Relaxed point defects in ZnS (P63mc)

Each is one defect in a periodic cell, named by the atoms that it adds and removes. Nearby atoms may have rearranged, and its site needn't be the most stable one. Unless it was free, the lattice is the bulk crystal's, which may come from another functional.

P in place of one S atom (PS55Zn56, atomic moments summing to 0.6 μB), relaxed in r2SCAN:
112
Lattice="-7.6205 -6.5996 0 -9.5257 3.2998 0 -1.9051 3.2998 -24.9129" pbc="T T T"
S -9.514 -3.302 -22.615
S -15.24 -0.005 -22.579
S -11.424 0.002 -22.62
S -7.604 0.002 -22.632
S -13.337 3.297 -22.584
S -9.524 3.288 -22.588
S -5.709 3.303 -22.582
Zn -13.314 -1.088 -21.82
Zn -9.501 -1.087 -21.796
Zn -15.247 2.204 -21.818
Zn -11.433 2.193 -21.812
Zn -7.614 2.192 -21.818
Zn -3.789 2.208 -21.824
Zn -9.527 5.494 -21.819
S -17.11 -1.14 -19.477
S -13.285 -1.102 -19.472
P -9.511 -1.065 -19.506
S -5.77 -1.103 -19.473
S -11.477 2.233 -19.477
S -7.626 2.19 -19.479
S -3.807 2.199 -19.479
Zn -7.683 -2.259 -18.672
Zn -13.359 1.108 -18.692
Zn -9.583 1.083 -18.705
Zn -5.725 1.097 -18.688
Zn -11.423 4.412 -18.683
Zn -7.584 4.377 -18.68
Zn -11.392 -2.221 -18.626
S -13.34 1.111 -16.352
S -5.719 1.106 -16.35
S -15.24 -2.191 -16.348
S -11.433 -2.194 -16.311
S -7.622 -2.2 -16.334
S -9.533 1.125 -16.345
S -11.435 4.411 -16.346
Zn -17.153 -1.098 -15.56
Zn -13.346 -1.085 -15.56
Zn -9.522 -1.075 -15.562
Zn -5.719 -1.093 -15.562
Zn -11.434 2.209 -15.558
Zn -7.625 2.206 -15.565
Zn -3.814 2.196 -15.558
S -17.147 -1.101 -13.231
S -13.339 -1.097 -13.232
S -9.529 -1.095 -13.228
S -5.719 -1.097 -13.23
S -11.436 2.204 -13.23
S -7.619 2.203 -13.235
S -3.812 2.2 -13.23
Zn -9.527 -3.299 -12.457
Zn -11.437 0.001 -12.451
Zn -7.625 0.003 -12.45
Zn -9.526 3.297 -12.454
Zn -5.717 3.298 -12.452
Zn -15.246 0 -12.448
Zn -3.815 -0.002 -12.446
S -13.336 -3.301 -10.122
S -9.525 -3.3 -10.126
S -15.244 -0.001 -10.119
S -11.433 -0.001 -10.12
S -7.62 -0.001 -10.119
S -3.81 -0.001 -10.119
S -9.524 3.298 -10.124
Zn -15.242 -2.206 -9.343
Zn -11.432 -2.203 -9.347
Zn -7.626 -2.202 -9.339
Zn -13.341 1.096 -9.344
Zn -9.527 1.097 -9.345
Zn -5.716 1.094 -9.341
Zn -1.903 1.098 -9.349
S -15.239 -2.206 -7.012
S -11.43 -2.204 -7.016
S -7.622 -2.201 -7.011
S -13.336 1.098 -7.014
S -9.523 1.097 -7.015
S -5.712 1.096 -7.013
S -1.904 1.096 -7.019
Zn -11.428 -4.405 -6.231
Zn -7.621 -4.408 -6.234
Zn -13.336 -1.104 -6.236
Zn -9.53 -1.104 -6.231
Zn -5.718 -1.105 -6.231
Zn -11.43 2.195 -6.237
Zn -7.618 2.189 -6.229
S -11.426 -4.407 -3.896
S -7.614 -4.408 -3.901
S -13.334 -1.106 -3.903
S -9.527 -1.108 -3.9
S -5.714 -1.103 -3.897
S -11.424 2.193 -3.903
S -7.616 2.19 -3.896
Zn -9.517 -5.508 -3.122
Zn -15.231 -2.207 -3.123
Zn -11.429 -2.206 -3.119
Zn -7.617 -2.203 -3.129
Zn -3.805 -2.2 -3.131
Zn -9.523 1.094 -3.12
Zn -5.709 1.099 -3.107
S -9.526 -5.509 -0.794
S -15.233 -2.208 -0.794
S -11.436 -2.204 -0.791
S -7.615 -2.199 -0.8
S -3.794 -2.196 -0.802
S -9.527 1.089 -0.793
S -5.714 1.095 -0.779
Zn -13.335 -3.302 0.002
Zn -9.523 -3.297 -0.032
Zn -5.699 -3.297 -0.044
Zn -11.425 -0.005 -0.007
Zn -7.619 -0.004 -0.006
Zn -3.806 0 -0.007
Zn -9.522 3.293 -0.025

One S vacancy (S55Zn56, charge +2), relaxed in r2SCAN:
111
Lattice="-7.6205 -6.5996 0 -9.5257 3.2998 0 -1.9051 3.2998 -24.9129" pbc="T T T"
Zn -11.428 0.002 -24.91
S -9.523 -3.292 -22.573
S -15.248 -0.001 -22.586
S -11.422 -0.005 -22.57
S -7.623 -0.007 -22.573
S -13.335 3.297 -22.588
S -9.523 3.294 -22.585
S -5.713 3.302 -22.585
Zn -13.338 -1.096 -21.852
Zn -3.807 2.198 -21.853
Zn -9.519 -1.098 -21.824
Zn -15.238 2.2 -21.845
Zn -11.431 2.203 -21.847
Zn -7.614 2.202 -21.847
Zn -9.524 5.495 -21.849
S -17.148 -1.114 -19.487
S -13.351 -1.092 -19.494
S -15.234 2.211 -19.488
S -11.442 2.204 -19.489
S -7.608 2.208 -19.488
S -3.808 2.187 -19.496
S -9.531 -1.099 -19.423
Zn -11.479 -2.221 -18.772
Zn -7.581 -2.221 -18.771
Zn -9.52 1.15 -18.768
Zn -13.336 1.104 -18.746
Zn -5.71 1.109 -18.743
Zn -11.434 4.401 -18.741
Zn -7.622 4.404 -18.734
S -15.246 -2.199 -16.359
S -11.475 -2.218 -16.369
S -7.585 -2.226 -16.365
S -13.348 1.111 -16.372
S -9.519 1.142 -16.363
S -5.699 1.109 -16.37
S -11.431 4.388 -16.368
Zn -9.533 -1.106 -16.291
Zn -17.164 -1.135 -15.62
Zn -13.364 -1.068 -15.633
Zn -5.709 -1.068 -15.624
Zn -11.462 2.188 -15.626
Zn -7.582 2.202 -15.628
Zn -3.786 2.178 -15.624
S -17.132 -1.121 -13.257
S -13.356 -1.095 -13.271
S -5.702 -1.137 -13.26
S -11.42 2.225 -13.262
S -7.608 2.208 -13.264
S -3.848 2.221 -13.261
Zn -13.346 -3.256 -12.404
Zn -15.27 -0.026 -12.399
Zn -3.817 0.01 -12.447
Zn -9.494 3.271 -12.409
Zn -9.532 -3.846 -12.242
Zn -11.895 0.272 -12.243
Zn -7.154 0.254 -12.243
S -13.347 -3.317 -10.109
S -9.523 -3.293 -10.078
S -15.216 -0.008 -10.103
S -11.413 -0.01 -10.08
S -7.628 -0.016 -10.078
S -3.811 -0.001 -10.125
S -9.527 3.312 -10.112
Zn -15.239 -2.209 -9.279
Zn -11.468 -2.231 -9.281
Zn -7.578 -2.235 -9.277
Zn -13.339 1.111 -9.252
Zn -9.52 1.14 -9.276
Zn -5.698 1.094 -9.25
Zn -1.912 1.077 -9.253
S -15.235 -2.202 -6.989
S -11.428 -2.206 -6.991
S -7.614 -2.206 -6.989
S -13.337 1.097 -6.969
S -9.527 1.099 -6.986
S -5.711 1.097 -6.969
S -1.901 1.097 -6.972
Zn -11.426 -4.403 -6.171
Zn -7.609 -4.407 -6.18
Zn -13.335 -1.113 -6.179
Zn -9.524 -1.106 -6.193
Zn -5.72 -1.105 -6.169
Zn -11.431 2.196 -6.17
Zn -7.623 2.199 -6.181
S -11.426 -4.402 -3.866
S -7.616 -4.399 -3.874
S -13.339 -1.11 -3.872
S -9.523 -1.106 -3.884
S -5.715 -1.109 -3.865
S -11.429 2.195 -3.864
S -7.618 2.192 -3.875
Zn -9.516 -5.498 -3.092
Zn -15.242 -2.205 -3.092
Zn -11.425 -2.199 -3.094
Zn -7.619 -2.201 -3.087
Zn -3.81 -2.208 -3.091
Zn -9.523 1.095 -3.093
Zn -5.711 1.097 -3.092
S -9.522 -5.501 -0.77
S -15.239 -2.202 -0.769
S -11.429 -2.206 -0.772
S -7.621 -2.202 -0.764
S -3.812 -2.203 -0.77
S -9.528 1.101 -0.771
S -5.714 1.095 -0.773
Zn -7.618 -6.595 -0.002
Zn -13.336 -3.301 -0.011
Zn -5.715 -3.303 -0.002
Zn -11.427 -0.003 -0.015
Zn -7.619 0 -0.01
Zn -3.806 0 -0.014

One S vacancy (S55Zn56), relaxed in r2SCAN:
111
Lattice="-7.6205 -6.5996 0 -9.5257 3.2998 0 -1.9051 3.2998 -24.9129" pbc="T T T"
Zn -9.507 -3.238 -24.896
S -9.514 -3.276 -22.579
S -15.226 0.03 -22.649
S -11.43 0.02 -22.623
S -7.642 0.026 -22.648
S -13.341 3.316 -22.616
S -9.525 3.314 -22.627
S -5.716 3.32 -22.6
Zn -13.335 -1.074 -21.831
Zn -9.524 -1.066 -21.821
Zn -15.26 2.225 -21.846
Zn -11.431 2.218 -21.83
Zn -7.623 2.215 -21.825
Zn -3.809 2.218 -21.823
Zn -9.495 5.519 -21.842
S -17.133 -1.094 -19.495
S -13.341 -1.089 -19.49
S -9.527 -1.089 -19.48
S -15.249 2.208 -19.502
S -11.435 2.205 -19.489
S -7.618 2.204 -19.485
S -3.807 2.204 -19.484
Zn -11.436 -2.186 -18.693
Zn -7.62 -2.196 -18.691
Zn -13.341 1.112 -18.692
Zn -9.523 1.109 -18.684
Zn -5.712 1.102 -18.693
Zn -11.42 4.409 -18.697
Zn -7.617 4.405 -18.681
S -11.428 -2.201 -16.35
S -11.432 4.398 -16.354
S -15.241 -2.204 -16.34
S -7.625 -2.211 -16.348
S -13.339 1.097 -16.345
S -9.524 1.095 -16.344
S -5.715 1.09 -16.348
Zn -17.152 -1.114 -15.55
Zn -13.335 -1.107 -15.556
Zn -9.526 -1.107 -15.555
Zn -5.725 -1.111 -15.554
Zn -11.432 2.194 -15.56
Zn -7.617 2.19 -15.556
Zn -3.813 2.193 -15.564
S -17.147 -1.129 -13.211
S -13.331 -1.107 -13.218
S -9.527 -1.124 -13.217
S -5.722 -1.117 -13.218
S -11.428 2.179 -13.223
S -7.606 2.186 -13.218
S -3.808 2.179 -13.229
Zn -9.528 -3.328 -12.432
Zn -15.246 -0.019 -12.432
Zn -11.426 -0.02 -12.423
Zn -7.632 -0.017 -12.43
Zn -3.812 -0.025 -12.442
Zn -9.52 3.262 -12.42
Zn -5.7 3.289 -12.433
S -13.312 -3.318 -10.094
S -9.523 -3.342 -10.097
S -15.263 -0.028 -10.091
S -11.43 -0.032 -10.079
S -7.629 -0.034 -10.086
S -3.808 -0.032 -10.109
S -9.512 3.222 -10.071
Zn -15.236 -2.239 -9.326
Zn -11.402 -2.226 -9.277
Zn -7.647 -2.228 -9.275
Zn -1.891 1.049 -9.327
Zn -13.353 1.063 -9.321
Zn -5.715 1.069 -9.33
Zn -9.529 1.017 -9.21
S -15.221 -2.251 -6.992
S -1.888 1.044 -6.998
S -13.355 1.064 -6.989
S -5.718 1.059 -7
S -11.373 -2.234 -6.934
S -7.665 -2.238 -6.934
S -9.53 0.928 -6.841
Zn -11.429 -4.458 -6.229
Zn -7.6 -4.456 -6.215
Zn -13.312 -1.149 -6.217
Zn -5.743 -1.14 -6.207
Zn -11.419 2.141 -6.24
Zn -7.646 2.139 -6.242
Zn -9.518 -1.305 -5.729
S -11.414 -4.367 -3.898
S -7.588 -4.379 -3.888
S -13.178 -1.104 -3.893
S -5.883 -1.106 -3.879
S -11.511 2.208 -3.889
S -7.585 2.227 -3.89
Zn -10.97 -2.072 -3.376
Zn -8.087 -2.085 -3.374
Zn -9.516 -5.461 -3.138
Zn -3.937 -2.216 -3.141
Zn -15.134 -2.129 -3.134
Zn -5.679 1.087 -3.109
Zn -9.546 1.55 -2.988
S -11.37 -2.145 -0.952
S -7.693 -2.14 -0.943
S -9.509 -5.477 -0.797
S -15.223 -2.156 -0.802
S -3.837 -2.167 -0.811
S -9.543 1.135 -0.77
S -5.701 1.137 -0.79
Zn -13.271 -3.228 -0.089
Zn -5.787 -3.226 -0.089
Zn -7.604 0.006 -0.054
Zn -9.53 -3.243 -0.045
Zn -11.47 -0.005 -0.044
Zn -3.795 0.031 -0.024

One S vacancy (S55Zn56, charge -2), relaxed in r2SCAN:
111
Lattice="-7.6205 -6.5996 0 -9.5257 3.2998 0 -1.9051 3.2998 -24.9129" pbc="T T T"
Zn -15.241 -0.001 -24.9
Zn -11.424 0 -24.894
Zn -7.611 0.003 -24.894
Zn -13.331 3.294 -24.901
Zn -9.524 3.298 -24.903
Zn -5.714 3.295 -24.89
Zn -11.429 6.597 -24.899
S -9.528 -3.304 -22.576
S -15.252 -0.013 -22.579
S -11.426 -0.005 -22.57
S -7.615 -0.008 -22.57
S -13.318 3.282 -22.573
S -9.531 3.278 -22.576
S -5.728 3.283 -22.56
Zn -13.336 -1.104 -21.777
Zn -9.518 -1.103 -21.757
Zn -15.231 2.191 -21.776
Zn -3.808 2.187 -21.773
Zn -9.532 5.482 -21.775
Zn -11.423 2.186 -21.719
Zn -7.637 2.187 -21.73
S -17.144 -1.135 -19.468
S -13.341 -1.108 -19.47
S -9.521 -1.119 -19.453
S -15.229 2.181 -19.473
S -3.81 2.168 -19.466
S -11.422 2.161 -19.406
S -7.649 2.161 -19.417
Zn -7.606 -2.229 -18.651
Zn -11.434 -2.218 -18.648
Zn -13.345 1.085 -18.596
Zn -5.718 1.078 -18.635
Zn -11.429 4.378 -18.617
Zn -7.61 4.382 -18.629
Zn -9.535 1.036 -18.489
S -11.438 -2.243 -16.366
S -7.595 -2.247 -16.374
S -13.345 1.086 -16.29
S -5.734 1.053 -16.336
S -7.581 4.349 -16.329
S -11.413 4.37 -16.317
S -9.537 0.912 -16.181
Zn -17.092 -1.123 -15.543
Zn -13.29 -1.136 -15.485
Zn -5.756 -1.138 -15.478
Zn -7.665 2.136 -15.509
Zn -11.396 2.154 -15.492
Zn -3.843 2.169 -15.544
Zn -9.516 -1.549 -15.026
S -17.03 -1.082 -13.235
S -13.081 -0.997 -13.181
S -5.975 -1.042 -13.18
S -3.83 2.195 -13.237
S -11.52 2.27 -13.191
S -7.604 2.258 -13.206
Zn -9.482 -2.979 -13.078
Zn -13.312 -3.218 -12.51
Zn -15.104 0.046 -12.524
Zn -3.992 0.002 -12.509
Zn -10.777 0.083 -12.452
Zn -8.333 0.052 -12.461
Zn -9.555 3.336 -12.512
S -9.525 -3.219 -10.354
S -13.328 -3.271 -10.128
S -15.23 0.032 -10.138
S -11.432 0.047 -10.074
S -7.63 0.044 -10.093
S -3.829 0.032 -10.139
S -9.527 3.33 -10.13
Zn -11.383 -2.176 -9.454
Zn -7.667 -2.18 -9.465
Zn -1.914 1.209 -9.517
Zn -15.235 -2.174 -9.405
Zn -13.333 1.128 -9.386
Zn -5.732 1.124 -9.392
Zn -9.532 1.122 -9.343
S -11.419 -2.2 -7.053
S -7.626 -2.196 -7.059
S -1.906 1.133 -7.089
S -15.234 -2.179 -7.023
S -13.343 1.119 -7.007
S -9.527 1.124 -6.976
S -5.715 1.116 -7.009
Zn -11.421 -4.394 -6.276
Zn -7.629 -4.391 -6.284
Zn -13.317 -1.093 -6.283
Zn -9.526 -1.102 -6.282
Zn -5.736 -1.095 -6.276
Zn -11.442 2.24 -6.284
Zn -7.615 2.219 -6.262
S -11.424 -4.398 -3.899
S -7.619 -4.4 -3.908
S -13.333 -1.099 -3.906
S -9.525 -1.103 -3.908
S -5.719 -1.101 -3.899
S -11.426 2.212 -3.904
S -7.617 2.202 -3.894
Zn -9.52 -5.494 -3.112
Zn -15.235 -2.195 -3.125
Zn -11.427 -2.198 -3.125
Zn -7.621 -2.199 -3.126
Zn -3.804 -2.193 -3.134
Zn -9.526 1.101 -3.132
Zn -5.709 1.105 -3.122
S -9.526 -5.506 -0.771
S -15.24 -2.199 -0.778
S -11.427 -2.208 -0.78
S -7.616 -2.204 -0.778
S -3.806 -2.201 -0.785
S -9.53 1.097 -0.784
S -5.711 1.095 -0.778

One S vacancy (S55Zn56, charge -1, atomic moments summing to 0.6 μB), relaxed in r2SCAN:
111
Lattice="-7.6205 -6.5996 0 -9.5257 3.2998 0 -1.9051 3.2998 -24.9129" pbc="T T T"
Zn -15.24 -0.005 -24.899
Zn -11.424 -0.003 -24.894
Zn -7.613 -0.004 -24.895
Zn -13.336 3.292 -24.899
Zn -9.523 3.298 -24.902
Zn -5.713 3.294 -24.889
Zn -1.906 3.296 -24.896
S -9.525 -3.313 -22.564
S -15.247 -0.019 -22.569
S -11.429 -0.015 -22.562
S -7.617 -0.016 -22.563
S -13.326 3.277 -22.562
S -9.532 3.278 -22.567
S -5.722 3.279 -22.552
Zn -13.334 -1.114 -21.768
Zn -9.52 -1.111 -21.766
Zn -15.238 2.182 -21.77
Zn -3.806 2.183 -21.768
Zn -9.527 5.481 -21.768
Zn -11.425 2.18 -21.736
Zn -7.634 2.182 -21.747
S -17.143 -1.123 -19.442
S -13.315 -1.131 -19.442
S -9.523 -1.128 -19.443
S -15.243 2.17 -19.447
S -11.417 2.154 -19.406
S -7.645 2.158 -19.42
S -3.806 2.176 -19.444
Zn -5.715 1.076 -18.653
Zn -7.607 4.374 -18.653
Zn -11.407 -2.222 -18.602
Zn -7.628 -2.219 -18.616
Zn -13.34 1.072 -18.623
Zn -11.426 4.37 -18.638
Zn -9.526 1.029 -18.53
S -11.39 -2.218 -16.287
S -7.648 -2.218 -16.303
S -13.348 1.074 -16.299
S -5.73 1.062 -16.337
S -11.412 4.37 -16.322
S -7.591 4.353 -16.332
S -9.538 0.915 -16.195
Zn -17.103 -1.124 -15.552
Zn -3.833 2.166 -15.554
Zn -13.304 -1.142 -15.5
Zn -5.747 -1.135 -15.503
Zn -7.662 2.141 -15.536
Zn -11.407 2.157 -15.528
Zn -9.518 -1.362 -15.012
S -17.072 -1.045 -13.238
S -13.129 -1.034 -13.186
S -5.925 -1.027 -13.192
S -11.485 2.228 -13.211
S -7.644 2.219 -13.219
S -3.793 2.233 -13.241
Zn -9.485 -2.949 -12.863
Zn -13.33 -3.266 -12.501
Zn -10.922 0.005 -12.504
Zn -8.192 -0.027 -12.527
Zn -3.929 0.021 -12.494
Zn -15.128 0.053 -12.508
Zn -9.561 3.356 -12.498
S -9.523 -3.214 -10.338
S -7.662 0.027 -10.163
S -13.332 -3.275 -10.142
S -15.226 0.036 -10.145
S -11.41 0.035 -10.141
S -3.826 0.037 -10.145
S -9.53 3.336 -10.137
Zn -1.913 1.199 -9.477
Zn -15.235 -2.17 -9.394
Zn -11.396 -2.175 -9.429
Zn -7.651 -2.177 -9.429
Zn -13.32 1.125 -9.39
Zn -5.752 1.114 -9.408
Zn -9.532 1.129 -9.344
S -11.421 -2.193 -7.062
S -7.621 -2.185 -7.062
S -1.91 1.144 -7.089
S -15.237 -2.174 -7.034
S -13.332 1.12 -7.031
S -9.525 1.128 -7
S -5.724 1.117 -7.043
Zn -11.434 -4.389 -6.276
Zn -7.629 -4.383 -6.277
Zn -13.321 -1.088 -6.277
Zn -9.526 -1.093 -6.275
Zn -5.721 -1.086 -6.275
Zn -11.437 2.245 -6.281
Zn -7.615 2.224 -6.255
S -11.431 -4.393 -3.913
S -7.621 -4.398 -3.915
S -13.333 -1.096 -3.915
S -9.524 -1.101 -3.917
S -5.714 -1.1 -3.911
S -11.422 2.214 -3.917
S -7.62 2.203 -3.901
Zn -9.526 -5.49 -3.117
Zn -15.236 -2.193 -3.125
Zn -11.427 -2.195 -3.123
Zn -7.618 -2.197 -3.126
Zn -3.799 -2.191 -3.133
Zn -9.526 1.1 -3.124
Zn -5.711 1.106 -3.122
S -9.528 -5.507 -0.777
S -15.24 -2.205 -0.78
S -11.427 -2.21 -0.78
S -7.615 -2.204 -0.78
S -3.809 -2.202 -0.787
S -9.532 1.095 -0.78
S -5.71 1.091 -0.781

One S vacancy (S55Zn56, charge +1, atomic moments summing to 0.3 μB), relaxed in r2SCAN:
111
Lattice="-7.6205 -6.5996 0 -9.5257 3.2998 0 -1.9051 3.2998 -24.9129" pbc="T T T"
S -9.528 -3.312 -22.578
S -15.239 0 -22.598
S -11.449 0.011 -22.583
S -7.605 0.005 -22.585
S -13.335 3.308 -22.591
S -9.525 3.306 -22.6
S -5.726 3.303 -22.601
Zn -9.526 -1.091 -22.09
Zn -13.346 -1.113 -21.82
Zn -15.223 2.191 -21.828
Zn -11.426 2.225 -21.828
Zn -7.629 2.217 -21.828
Zn -3.837 2.207 -21.823
Zn -9.502 5.503 -21.823
S -17.148 -1.104 -19.475
S -13.319 -1.108 -19.476
S -5.74 -1.087 -19.482
S -11.465 2.187 -19.485
S -7.626 2.167 -19.483
S -3.802 2.219 -19.48
Zn -13.358 1.09 -18.661
Zn -5.705 1.104 -18.661
Zn -11.444 4.4 -18.665
Zn -7.614 4.377 -18.669
Zn -7.505 -2.277 -18.61
Zn -11.505 -2.242 -18.619
Zn -9.554 1.256 -18.614
S -15.247 -2.214 -16.347
S -11.426 -2.207 -16.336
S -7.637 -2.208 -16.335
S -13.348 1.087 -16.341
S -9.532 1.083 -16.339
S -5.713 1.092 -16.345
S -11.437 4.389 -16.347
Zn -17.157 -1.127 -15.541
Zn -13.349 -1.111 -15.541
Zn -9.537 -1.113 -15.538
Zn -5.72 -1.106 -15.54
Zn -11.45 2.189 -15.544
Zn -7.613 2.187 -15.543
Zn -3.811 2.179 -15.537
S -17.148 -1.111 -13.227
S -13.335 -1.108 -13.23
S -9.531 -1.114 -13.228
S -5.722 -1.109 -13.227
S -11.434 2.187 -13.232
S -7.621 2.186 -13.23
S -3.815 2.191 -13.225
Zn -9.532 -3.317 -12.433
Zn -15.242 -0.012 -12.437
Zn -11.436 -0.012 -12.432
Zn -7.63 -0.014 -12.432
Zn -3.815 -0.013 -12.439
Zn -9.527 3.285 -12.438
Zn -5.72 3.289 -12.437
S -13.338 -3.305 -10.115
S -9.526 -3.307 -10.111
S -15.241 -0.004 -10.115
S -11.434 -0.007 -10.11
S -7.622 -0.008 -10.109
S -3.81 -0.006 -10.117
S -9.525 3.292 -10.115
Zn -15.243 -2.207 -9.331
Zn -11.434 -2.209 -9.33
Zn -7.622 -2.209 -9.323
Zn -13.339 1.093 -9.328
Zn -9.53 1.091 -9.327
Zn -5.716 1.091 -9.331
Zn -1.904 1.091 -9.33
S -15.24 -2.205 -7.002
S -11.428 -2.202 -7.002
S -7.623 -2.202 -6.997
S -13.336 1.098 -6.999
S -9.526 1.098 -7
S -5.713 1.097 -7.003
S -1.903 1.099 -7.003
Zn -11.429 -4.403 -6.23
Zn -7.62 -4.406 -6.228
Zn -13.337 -1.105 -6.232
Zn -9.529 -1.101 -6.224
Zn -5.72 -1.104 -6.228
Zn -11.432 2.198 -6.229
Zn -7.619 2.191 -6.227
S -11.426 -4.398 -3.891
S -7.614 -4.401 -3.889
S -13.338 -1.101 -3.892
S -9.521 -1.104 -3.886
S -5.715 -1.101 -3.889
S -11.428 2.201 -3.89
S -7.622 2.2 -3.889
Zn -9.519 -5.497 -3.135
Zn -15.235 -2.2 -3.128
Zn -11.428 -2.197 -3.137
Zn -7.614 -2.201 -3.131
Zn -3.807 -2.197 -3.143
Zn -9.526 1.1 -3.135
Zn -5.713 1.106 -3.141
S -9.519 -5.496 -0.788
S -15.242 -2.193 -0.78
S -11.432 -2.198 -0.792
S -7.617 -2.195 -0.782
S -3.804 -2.188 -0.797
S -9.534 1.099 -0.792
S -5.714 1.102 -0.798
Zn -13.337 -3.298 -0.039
Zn -9.528 -3.289 -0.045
Zn -5.699 -3.284 -0.047
Zn -11.434 0.003 -0.034
Zn -7.619 0.012 -0.043
Zn -3.806 0.012 -0.042
Zn -9.523 3.296 -0.042
